Crystal record: Ca3CuIn3Si2 (P-62m)

The starting structure is a guess, made by putting other elements into a known structure and scaling its cell.

r2SCAN: meta-GGA DFT (our DFT code), gave the structure
PBEsol: plane-wave DFT (our DFT code), relaxed for itself
PET-OMat-S: machine-learned potential, relaxed for itself

Computing times, on virtual CPUs of a shared AMD EPYC server
Method | k-points | One run
r2SCAN (our DFT code) | 5×5×7 | 51 s on 1 CPU
r2SCAN (VASP) | 5×5×7 | not given
PBEsol (our DFT code) | 5×5×7 | 31 s on 1 CPU
r2SCAN+D3(BJ) (our DFT code) | 5×5×7 | 93 s on 1 CPU
HSE06 (our DFT code) | 5×5×7 | 53 s on 6 CPUs
HSE03 (our DFT code) | 5×5×7 | 48 s on 6 CPUs
PET-OMat-S | n/a | under 1 s on 1 CPU
One run is the wall time to compute the 9-atom cell from scratch, at fixed geometry with those k-points, plus any analysis of its bands, orbitals and charges, which differs between methods.

The density of states is a broadened average over interpolated bands, and can be 20% or more from the value at the Fermi level itself.

The crystal is hexagonal (P-62m). Its primitive cell in POSCAR format:
Ca3CuIn3Si2
1.0
7.2633 0 0
-3.6317 6.2902 0
0 0 4.4141
Si Ca Cu In
2 3 1 3
Direct
0.3333 0.6667 0.5
0.6667 0.3333 0.5
0.416 0 0
0.584 0.584 0
0 0.416 0
0 0 0
0.7539 0 0.5
0.2461 0.2461 0.5
0 0.7539 0.5

At 0 K, PBEsol finds no imaginary vibration at the zone centre.

Formation energy (eV/atom): r2SCAN gives −0.467, PBEsol gives −0.432, PET-OMat-S gives −0.386
Volume per atom (Å³): r2SCAN gives 22.41, PBEsol gives 21.77, PET-OMat-S gives 22.82
Bulk modulus (GPa): PBEsol gives 60, PET-OMat-S gives 51
Density of states at E_F (states/eV per atom): r2SCAN gives 0.22, PBEsol gives 0.26
Shear modulus (GPa): PBEsol gives 42, PET-OMat-S gives 37
Debye temperature from elasticity (K): PBEsol gives 345, PET-OMat-S gives 323
Highest phonon at Γ (cm⁻¹): PBEsol gives 262, PET-OMat-S gives 251

It has no band gap in r2SCAN. It has none in HSE06 or HSE03 either.